Relaxed surfaces of Ni6P2S (P-62m)

Miller indices refer to the conventional cell with roughly a = 5.9 Å, c = 3.4 Å. A slab's termination, or an adsorbate's site, needn't be the most stable one. Unless it was free, the lattice is the bulk crystal's, which may come from another functional.

A (10-11) slab (24 Ni, 8 P and 4 S atoms), relaxed in r2SCAN+rVV10 with the first 14 atoms held:
36
Lattice="5.8416 0 0 2.9208 6.0588 0 0 0 24.8485" pbc="T T F"
Ni 0.773 0.717 10.51
P 2.921 0.427 10.702
Ni 2.361 2.752 11.166
S 5.842 2.752 11.166
P 2.921 5.077 11.63
Ni 6.614 4.787 11.821
Ni 4.661 1.045 12.291
Ni 4.297 3.669 12.558
Ni 1.74 0.235 12.825
Ni 6.614 2.552 13.294
P 2.921 2.261 13.486
Ni 2.361 4.587 13.95
S 5.842 4.587 13.95
P 5.842 0.853 14.414
S 6.305 1.452 7.281
Ni 4.79 3.077 7.646
Ni 4.451 0.497 7.708
P 5.869 5.006 8.014
Ni 3.717 5.397 8.142
Ni 2.315 1.231 8.555
P 2.992 3.415 8.792
Ni 6.7 3.125 9.068
Ni 7.616 5.327 9.694
Ni 4.318 1.875 9.846
Ni 4.722 4.452 10.174
Ni 3.653 0.577 14.596
Ni 4.665 2.927 14.903
Ni 4.365 5.517 15.329
Ni 1.504 1.963 15.651
Ni 6.667 4.281 16.048
P 2.907 3.969 16.277
Ni 5.259 0.19 16.547
Ni 3.623 2.006 16.912
P 5.753 2.367 17.145
S 5.879 6.058 17.155
Ni 4.676 4.22 17.423

A (11-21) slab (30 Ni, 10 P and 5 S atoms), relaxed in r2SCAN+rVV10 with the first 15 atoms held:
45
Lattice="6.7261 0 0 -0.8841 6.6677 0 0 0 23.8664" pbc="T T F"
Ni 2.324 2.652 10.222
S 0.826 0.943 10.285
P 5.842 4.109 11.384
P 3.305 6.331 11.384
Ni 4.529 2.067 11.595
Ni 1.454 4.762 11.595
Ni 2.324 0.622 11.965
Ni 0.311 2.385 11.965
Ni 5.643 6.441 12.061
Ni 3.976 4.538 12.419
S 2.479 2.829 12.482
P 5.842 1.55 13.581
P 0.769 5.995 13.581
Ni 6.182 3.953 13.792
Ni 3.106 6.648 13.792
S 5.228 5.967 6.849
P 2.802 0.53 7.165
P 0.157 2.847 7.165
Ni 4.987 1.31 7.399
Ni 0.644 5.116 7.399
Ni 2.411 2.752 7.734
Ni 0.717 0.818 7.864
Ni 5.146 3.961 7.868
Ni 3.25 5.622 7.868
P 4.264 2.384 9.169
P 1.803 4.54 9.169
Ni 2.797 0.215 9.524
Ni -0.154 2.801 9.524
Ni 5.359 0.489 9.769
Ni -0.219 5.377 9.769
Ni 4.018 4.585 9.982
Ni 1.459 1.666 14.069
Ni 3.962 2.46 14.102
Ni 1.918 4.251 14.102
Ni 5.681 6.484 14.607
S 4.113 4.695 14.802
Ni 5.709 1.989 15.83
Ni 1.222 5.921 15.83
P 3.397 1.245 15.975
P 0.787 3.531 15.975
Ni 2.975 3.396 16.131
Ni 5.727 4.618 16.243
Ni 3.825 6.284 16.243
Ni 1.337 1.526 16.536
S 5.821 6.644 17.098

A (30-32) slab (54 Ni, 18 P and 9 S atoms), relaxed in r2SCAN+rVV10:
81
Lattice="5.8416 0 0 0 14.2273 0 0 0 23.9677" pbc="T T F"
S 2.948 4.911 6.962
P 5.784 7.577 7.186
S 0.436 13.192 7.224
P 5.781 2.658 7.278
Ni 3.64 2.88 7.338
Ni 4.908 0.653 7.369
Ni 5.197 4.83 7.418
Ni 3.776 6.946 7.521
Ni 4.815 9.477 7.743
Ni 4.417 12.27 7.87
Ni 1.356 6.241 8.141
P 2.914 10.78 8.187
Ni 1.593 8.796 8.267
Ni 0.798 11.259 8.348
P 3.039 1.107 8.372
Ni 1.522 3.765 8.388
Ni 2.208 13.278 8.644
Ni 0.957 1.314 8.75
Ni 3.63 5.041 9.383
S 2.856 7.293 9.418
Ni 4.667 2.58 9.538
P 5.833 4.956 9.509
Ni 5.234 7.242 9.605
P 5.811 9.716 9.646
Ni 4.359 14.153 9.688
Ni 3.575 9.431 9.859
Ni 4.786 11.644 10.175
Ni 1.612 5.88 10.743
Ni 1.707 11.015 10.725
S 0.065 1.173 10.764
P 2.969 3.54 10.779
Ni 1.286 8.437 10.786
P 2.927 13.005 10.819
Ni 0.789 13.361 10.79
Ni 2.363 1.238 10.885
Ni 0.823 3.476 10.93
Ni 3.605 7.297 11.575
Ni 4.566 4.938 11.732
P 5.797 7.074 11.845
Ni 4.416 2.344 11.984
S 2.871 9.458 11.984
Ni 5.127 9.458 11.984
P 5.797 11.841 12.123
Ni 4.566 13.977 12.236
Ni 3.605 11.618 12.393
Ni 0.823 1.212 13.038
Ni 2.363 3.449 13.082
P 2.927 5.911 13.149
P 2.969 1.148 13.189
S 0.065 3.515 13.204
Ni 0.789 5.554 13.178
Ni 1.707 7.9 13.243
Ni 1.286 10.478 13.181
Ni 1.612 13.035 13.225
Ni 4.786 7.271 13.792
Ni 3.575 9.484 14.109
Ni 4.359 4.762 14.28
P 5.811 9.199 14.322
Ni 4.667 2.108 14.43
Ni 5.234 11.673 14.363
P 5.833 13.959 14.459
S 2.856 11.622 14.55
Ni 3.63 13.874 14.584
Ni 0.957 3.373 15.218
Ni 2.208 5.637 15.324
Ni 1.522 0.923 15.58
P 3.039 3.58 15.596
Ni 0.798 7.656 15.62
Ni 1.593 10.119 15.7
P 2.914 8.135 15.781
Ni 1.356 12.674 15.827
Ni 4.417 6.645 16.098
Ni 4.815 9.438 16.224
Ni 3.776 11.969 16.447
Ni 5.197 14.085 16.55
Ni 3.64 1.808 16.63
Ni 4.908 4.035 16.599
P 5.781 2.029 16.689
S 0.436 5.723 16.744
P 5.784 11.338 16.782
S 2.948 14.004 17.006

A (21-31) slab (42 Ni, 14 P and 7 S atoms), relaxed in r2SCAN+rVV10 with the first 22 atoms held:
63
Lattice="6.7261 0 0 0.7685 8.8316 0 0 0 25.3625" pbc="T T F"
Ni 6.182 4.974 11.019
Ni 5.629 7.573 11.203
Ni 1.963 5.375 11.299
P 5.842 2.594 11.413
Ni 3.976 3.667 11.738
S 4.132 5.934 11.69
P 1.653 0.441 11.966
Ni 3.991 1.126 12.008
Ni 1.454 2.869 12.042
Ni 1.108 7.348 12.678
Ni 6.513 1.115 12.861
Ni 3.616 7.748 12.958
P 0.769 4.968 13.072
S 5.784 8.307 13.348
Ni 5.629 6.04 13.396
P 3.305 2.815 13.625
Ni 5.643 3.5 13.666
Ni 3.106 5.242 13.701
Ni 1.992 0.89 14.337
Ni 1.439 3.488 14.52
Ni 4.5 1.29 14.616
P 2.421 7.341 14.731
P 4.053 1.719 6.916
S 0.585 0.697 6.985
Ni 6.1 2.54 7.45
Ni 1.96 2.179 7.659
Ni 3.98 3.733 7.687
Ni 5.375 0.322 8.028
Ni 3.706 8.765 7.959
P 3.275 6.617 8.112
P 5.939 4.506 8.438
Ni 1.465 7.859 8.451
Ni 1.4 5.285 8.798
Ni 5.737 6.703 8.783
S 2.554 3.427 9.289
Ni 3.951 5.158 9.611
P 4.141 0.133 9.75
Ni 4.638 2.29 9.657
Ni 0.403 3.073 9.683
Ni 2.28 1.341 10.103
P 0.771 6.919 10.249
Ni 6.57 0.477 10.423
Ni 3.11 7.559 10.421
S 6.69 1.926 15.087
Ni 0.691 5.908 15.131
Ni 4.762 7.666 15.199
Ni 7.291 8.471 15.158
P 5.088 5.165 15.318
Ni 3.769 3.35 15.819
Ni 3.169 5.845 16.073
P 3.301 0.9 16.439
Ni 6.502 3.805 16.435
Ni 1.538 2.039 16.597
Ni 5.453 1.261 16.908
Ni 2.335 8.112 16.898
P 6.805 7.634 17.168
Ni 5.387 5.765 17.427
Ni 1.205 5.787 17.615
Ni 4.777 8.145 17.657
P 4.93 3.217 17.86
S 1.363 3.609 18.116
Ni 3.28 4.48 18.062
S 3.366 6.642 18.272
